Relaxed structures from a DFT study of S substituting for Si at the coincidence interface of tetragonal WSi2(110) with Si-terminated 3C-SiC(111)

They can include metastable forms and reference structures, such as a clean host or a free molecule. Learned potentials proposed many of the starting structures, and made any amorphous part.

A periodic cell (C36SSi83W24), relaxed in r2SCAN with the first 30 atoms held:
144
Lattice="9.0288 0 0 4.4595 7.8506 0 -0.4558 -0.2653 24.1476" pbc="T T T"
Si -0.055 -0.036 20.827
Si 7.448 2.585 20.827
Si 1.467 2.605 20.884
Si 4.468 2.589 20.877
Si 2.936 5.221 20.877
Si 5.922 5.197 20.877
Si 2.953 -0.04 21.004
Si 5.972 -0.029 20.993
Si 8.93 5.203 21.004
C 8.975 1.719 21.373
C 4.418 4.322 21.438
C 2.96 1.753 21.627
C 5.986 1.76 21.574
C 7.391 4.273 21.568
C 10.493 4.323 21.627
C 5.844 6.931 21.568
C 8.92 6.942 21.581
C 11.993 6.951 21.574
Si 8.912 1.683 23.246
Si 4.374 4.296 23.319
Si 4.36 1.635 23.593
W 6.633 2.965 23.634
Si 11.082 5.598 23.593
W 4.332 6.918 23.634
Si 2.108 0.339 23.692
Si 6.671 0.378 23.738
W 2.113 2.98 23.669
Si 8.842 4.28 23.692
Si 6.616 5.601 23.697
W 8.863 6.909 23.809
Si 5.959 2.609 1.722
Si 10.48 2.596 1.687
Si 3.677 3.891 1.689
Si 8.196 3.871 1.744
Si 3.689 6.509 1.722
Si 5.891 7.831 1.744
W 3.71 1.28 1.807
W 8.225 1.283 1.818
W 5.934 5.205 1.792
W 10.451 5.21 1.807
Si 8.185 6.515 1.808
Si 10.44 7.827 1.807
Si 2.589 0.636 4.026
Si 7.118 0.64 4.029
Si 4.824 1.933 4.025
Si 9.343 1.935 4.037
W 2.562 3.244 4.036
W 7.077 3.253 4.05
Si 4.82 4.557 4.011
Si 9.338 4.554 4.026
Si 7.048 5.854 4.017
Si 11.569 5.857 4.025
W 4.8 7.164 4.05
W 9.311 7.171 4.072
Si 3.652 3.878 6.24
Si 1.453 -0.027 6.303
Si 5.976 -0.024 6.318
W 3.708 1.288 6.309
W 8.232 1.289 6.31
Si 1.447 2.595 6.321
Si 5.972 2.578 6.292
Si 8.2 3.895 6.303
W 5.914 5.195 6.335
W 10.456 5.206 6.309
Si 3.667 6.538 6.292
Si 8.201 6.526 6.305
W 7.057 3.261 8.529
S 4.848 4.575 8.539
Si 7.149 5.914 8.549
W 4.797 7.145 8.529
Si 7.126 0.646 8.633
Si 2.586 0.659 8.603
Si 4.845 1.873 8.605
Si 9.366 1.95 8.642
W 2.581 3.256 8.55
Si 9.354 4.542 8.603
Si 11.526 5.907 8.605
W 9.331 7.184 8.556
W 5.921 5.2 10.593
Si 1.468 -0.035 10.821
W 3.712 1.281 10.822
W 8.223 1.285 10.796
Si 5.967 2.604 10.843
Si 8.199 3.913 10.821
W 10.452 5.214 10.822
Si 3.687 6.522 10.843
Si 8.176 6.512 10.832
Si 3.633 3.869 10.944
Si 5.974 -0.025 11.027
Si 1.431 2.587 11.126
Si 5.949 5.213 13.146
Si -0.076 0.026 13.274
Si 3.026 0.051 13.287
Si 4.402 2.517 13.275
Si 7.491 2.536 13.273
Si 2.841 5.199 13.275
Si 9.046 5.221 13.287
Si 5.977 -0.026 13.366
Si 1.441 2.59 13.459
C 4.424 4.325 13.83
C 7.477 4.333 13.847
C 5.938 6.977 13.848
C 5.956 1.724 13.954
C 11.948 6.942 13.954
C 8.939 6.954 13.982
C 2.945 1.725 14.079
C 8.966 1.714 14.052
C 10.461 4.324 14.079
Si 5.956 1.718 15.843
Si 4.433 4.33 15.766
Si 7.464 4.336 15.789
Si 11.942 6.945 15.843
Si 5.935 6.964 15.789
Si 2.958 1.718 15.921
Si 8.966 1.714 15.909
Si 10.462 4.339 15.921
Si 8.936 6.952 15.862
C 5.945 3.473 16.428
C 4.434 6.068 16.428
C 1.453 0.832 16.512
C 4.47 0.834 16.527
C 7.452 0.833 16.492
C 2.959 3.473 16.507
C 8.948 3.468 16.512
C 7.431 6.076 16.47
C 10.439 6.089 16.527
Si 5.945 3.466 18.328
Si 4.428 6.073 18.328
Si 1.455 0.838 18.386
Si 4.464 0.826 18.415
Si 7.455 0.834 18.367
Si 2.953 3.469 18.373
Si 8.954 3.466 18.385
Si 7.436 6.079 18.388
Si 10.43 6.088 18.416
C -0.057 -0.042 18.961
C 1.454 2.597 19.001
C 4.454 2.578 19.001
C 7.442 2.586 18.961
C 2.919 5.214 19.001
C 5.931 5.202 18.988
C 2.946 -0.03 19.072
C 5.976 -0.027 19.081
C 8.935 5.191 19.072

A slab (C36SSi83W24, net moment 3.8 μB), relaxed in r2SCAN with the first 30 atoms held:
144
Lattice="9.0288 0 0 4.4595 7.8506 0 0 0 34.72" pbc="T T F"
Si 7.448 2.585 14.011
Si 13.433 7.814 14.011
Si 4.469 2.589 14.061
Si 10.497 2.604 14.068
Si 5.922 5.197 14.061
Si 11.966 5.221 14.061
Si 8.931 5.202 14.188
Si 7.412 7.81 14.188
Si 10.431 7.822 14.177
C 8.975 1.719 14.557
C 4.418 4.321 14.622
C 2.96 1.752 14.811
C 5.986 1.759 14.758
C 7.391 4.272 14.752
C 10.493 4.323 14.811
C 5.844 6.931 14.752
C 8.92 6.942 14.765
C 11.994 6.95 14.758
Si 8.912 1.682 16.43
Si 4.374 4.296 16.503
Si 4.36 1.635 16.777
W 6.633 2.964 16.818
Si 11.082 5.598 16.777
W 4.332 6.918 16.818
Si 2.108 0.339 16.876
Si 6.671 0.378 16.922
W 2.113 2.98 16.853
Si 8.843 4.28 16.876
Si 6.616 5.601 16.881
W 8.863 6.908 16.993
S 2.93 3.455 4.819
Si 7.473 2.63 6.412
Si 4.456 7.812 6.412
Si 10.404 7.805 6.403
Si 5.954 5.215 6.512
Si 8.965 5.217 6.526
Si 7.443 7.832 6.526
Si 1.552 2.653 6.574
Si 4.36 2.65 6.551
Si 2.936 5.096 6.551
C 5.93 1.739 6.967
C 9.016 1.742 6.983
C 11.948 6.911 6.967
C 7.46 4.337 7.126
C 5.934 6.958 7.126
C 2.964 1.7 7.229
C 4.468 4.35 7.201
C 10.45 4.351 7.229
C 8.945 6.955 7.15
Si 5.943 1.724 8.968
Si 8.995 1.73 8.975
Si 7.456 4.338 9.033
Si 11.942 6.929 8.968
Si 5.934 6.955 9.033
Si 8.94 6.953 9.046
Si 2.963 1.709 9.097
Si 4.453 4.341 9.068
Si 10.458 4.346 9.097
C 7.469 0.842 9.538
C 5.954 3.451 9.637
C 4.421 6.086 9.637
C 1.447 0.845 9.657
C 4.478 0.838 9.679
C 2.95 3.466 9.681
C 8.957 3.454 9.657
C 7.44 6.08 9.674
C 10.448 6.093 9.679
Si 7.463 0.838 11.508
Si 5.949 3.453 11.536
Si 4.419 6.081 11.536
Si 1.45 0.847 11.561
Si 4.467 0.83 11.593
Si 2.947 3.465 11.567
Si 8.96 3.457 11.561
Si 7.441 6.08 11.59
Si 10.435 6.088 11.593
C 7.451 2.576 12.121
C 13.428 7.82 12.121
C 4.45 2.575 12.174
C 10.48 2.594 12.17
C 5.929 5.201 12.159
C 8.941 5.187 12.233
C 11.945 5.212 12.174
C 7.405 7.826 12.233
C 10.443 7.828 12.225
Si 10.024 2.329 19.029
Si 3.219 3.624 19.025
W 3.252 1.012 19.132
W 7.766 1.015 19.142
Si 5.499 2.342 19.06
Si 7.739 3.604 19.081
W 5.477 4.938 19.116
W 9.993 4.942 19.132
Si 7.725 6.246 19.142
Si 12.259 6.239 19.06
Si 5.434 7.563 19.081
Si 9.982 7.56 19.142
Si 2.13 0.366 21.361
Si 6.655 0.369 21.362
Si 4.365 1.666 21.364
Si 8.886 1.667 21.369
W 2.107 2.977 21.37
W 6.62 2.975 21.378
Si 4.357 4.286 21.355
Si 8.877 4.286 21.361
Si 6.588 5.584 21.359
Si 11.112 5.587 21.364
W 4.335 6.901 21.378
W 8.851 6.902 21.397
W 3.251 1.007 23.632
W 7.77 1.017 23.644
Si 5.499 2.322 23.637
Si 10.017 2.325 23.633
Si 3.222 3.625 23.644
Si 7.747 3.63 23.642
W 5.48 4.94 23.622
W 9.989 4.944 23.632
Si 7.728 6.248 23.644
Si 12.242 6.248 23.637
Si 5.461 7.557 23.642
Si 9.975 7.556 23.651
W 2.13 2.99 25.836
Si 6.656 0.369 25.944
Si 4.363 1.663 25.936
W 6.616 2.981 25.87
Si 4.348 4.281 25.905
Si 6.606 5.595 25.907
Si 11.108 5.587 25.936
W 4.338 6.895 25.871
W 8.852 6.902 25.886
Si 2.109 0.392 25.96
Si 8.902 1.676 25.966
Si 8.89 4.255 25.96
W 5.459 4.928 28.016
W 3.239 0.997 28.085
W 7.777 1.021 28.078
W 9.974 4.938 28.085
Si 5.51 2.365 28.191
Si 3.181 3.602 28.188
Si 7.675 3.645 28.224
Si 7.707 6.236 28.188
Si 12.285 6.238 28.191
Si 5.438 7.488 28.224
Si 9.953 7.543 28.181

A slab (C36SSi83W24, net moment 8.7 μB), relaxed in r2SCAN with the first 30 atoms held:
144
Lattice="9.0288 0 0 4.4595 7.8506 0 0 0 34.72" pbc="T T F"
Si 7.448 2.585 14.011
Si 13.433 7.814 14.011
Si 4.469 2.589 14.061
Si 10.497 2.604 14.068
Si 5.922 5.197 14.061
Si 11.966 5.221 14.061
Si 8.931 5.202 14.188
Si 7.412 7.81 14.188
Si 10.431 7.822 14.177
C 8.975 1.719 14.557
C 4.418 4.321 14.622
C 2.96 1.752 14.811
C 5.986 1.759 14.758
C 7.391 4.272 14.752
C 10.493 4.323 14.811
C 5.844 6.931 14.752
C 8.92 6.942 14.765
C 11.994 6.95 14.758
Si 8.912 1.682 16.43
Si 4.374 4.296 16.503
Si 4.36 1.635 16.777
W 6.633 2.964 16.818
Si 11.082 5.598 16.777
W 4.332 6.918 16.818
Si 2.108 0.339 16.876
Si 6.671 0.378 16.922
W 2.113 2.98 16.853
Si 8.843 4.28 16.876
Si 6.616 5.601 16.881
W 8.863 6.908 16.993
Si 4.46 2.59 6.5
Si 7.47 2.596 6.519
Si 10.482 2.595 6.518
Si 5.953 5.214 6.507
Si 8.958 5.213 6.513
Si 11.963 5.212 6.5
Si 7.436 7.827 6.513
Si 10.441 7.826 6.509
Si 13.454 7.826 6.519
C 2.962 1.719 7.138
C 5.965 1.718 7.133
C 8.979 1.72 7.139
C 4.446 4.337 7.112
C 7.456 4.339 7.141
C 10.465 4.339 7.138
C 5.935 6.953 7.141
C 8.941 6.953 7.145
C 11.948 6.951 7.133
Si 2.961 1.717 9.036
Si 5.96 1.715 9.031
Si 8.976 1.719 9.038
Si 4.443 4.336 9.01
Si 7.455 4.34 9.04
Si 10.463 4.34 9.036
Si 11.943 6.949 9.031
Si 5.934 6.952 9.04
Si 8.938 6.952 9.043
C 5.945 3.463 9.648
C 4.426 6.072 9.648
C 1.459 0.846 9.667
C 4.463 0.838 9.685
C 7.467 0.841 9.655
C 2.947 3.465 9.654
C 8.964 3.465 9.667
C 7.442 6.081 9.689
C 10.441 6.08 9.685
Si 7.463 0.839 11.543
Si 2.947 3.465 11.542
Si 5.946 3.46 11.534
Si 4.424 6.075 11.534
Si 1.458 0.846 11.559
Si 4.459 0.829 11.589
Si 8.964 3.464 11.559
Si 7.442 6.081 11.593
Si 10.431 6.082 11.589
C 7.451 2.586 12.139
C 13.436 7.815 12.139
C 4.448 2.577 12.179
C 10.484 2.597 12.177
C 5.932 5.203 12.176
C 11.945 5.209 12.179
C 10.436 7.824 12.243
C 8.94 5.187 12.251
C 7.405 7.825 12.251
Si 10.025 2.33 19.028
Si 3.22 3.624 19.024
W 3.252 1.013 19.134
W 7.767 1.016 19.143
Si 5.501 2.342 19.059
Si 7.739 3.604 19.08
W 5.477 4.938 19.117
W 9.994 4.942 19.134
Si 7.725 6.246 19.142
Si 12.26 6.241 19.059
Si 5.434 7.563 19.08
Si 9.983 7.56 19.143
Si 2.13 0.366 21.363
Si 6.657 0.369 21.362
Si 4.365 1.666 21.367
Si 8.887 1.667 21.37
W 2.107 2.976 21.368
W 6.62 2.977 21.38
Si 4.357 4.286 21.352
Si 8.877 4.286 21.363
Si 6.589 5.585 21.354
Si 11.112 5.587 21.367
W 4.336 6.9 21.38
W 8.852 6.902 21.396
W 3.249 1.009 23.634
W 7.771 1.018 23.646
Si 5.499 2.318 23.639
Si 10.014 2.323 23.636
Si 3.219 3.623 23.638
Si 7.747 3.631 23.645
W 5.482 4.941 23.618
W 9.989 4.941 23.634
Si 7.728 6.248 23.641
Si 12.239 6.251 23.639
Si 5.462 7.558 23.645
Si 9.974 7.555 23.649
W 2.142 2.997 25.842
Si 6.637 0.358 25.938
Si 4.362 1.652 25.948
W 6.613 2.978 25.871
Si 4.374 4.296 25.853
Si 6.613 5.599 25.903
Si 11.098 5.591 25.948
W 4.334 6.894 25.871
W 8.844 6.898 25.873
Si 2.105 0.394 25.98
Si 8.898 1.674 25.983
Si 8.889 4.25 25.98
W 5.492 4.947 28.011
W 7.721 0.989 28.073
W 3.185 1.054 28.129
Si 3.31 3.677 28.061
W 9.996 4.863 28.129
Si 5.53 2.352 28.193
Si 7.736 6.253 28.164
Si 12.283 6.261 28.193
Si 9.916 7.522 28.188
Si 7.686 3.59 28.252
Si 5.396 7.525 28.252
S 2.058 2.948 29.623
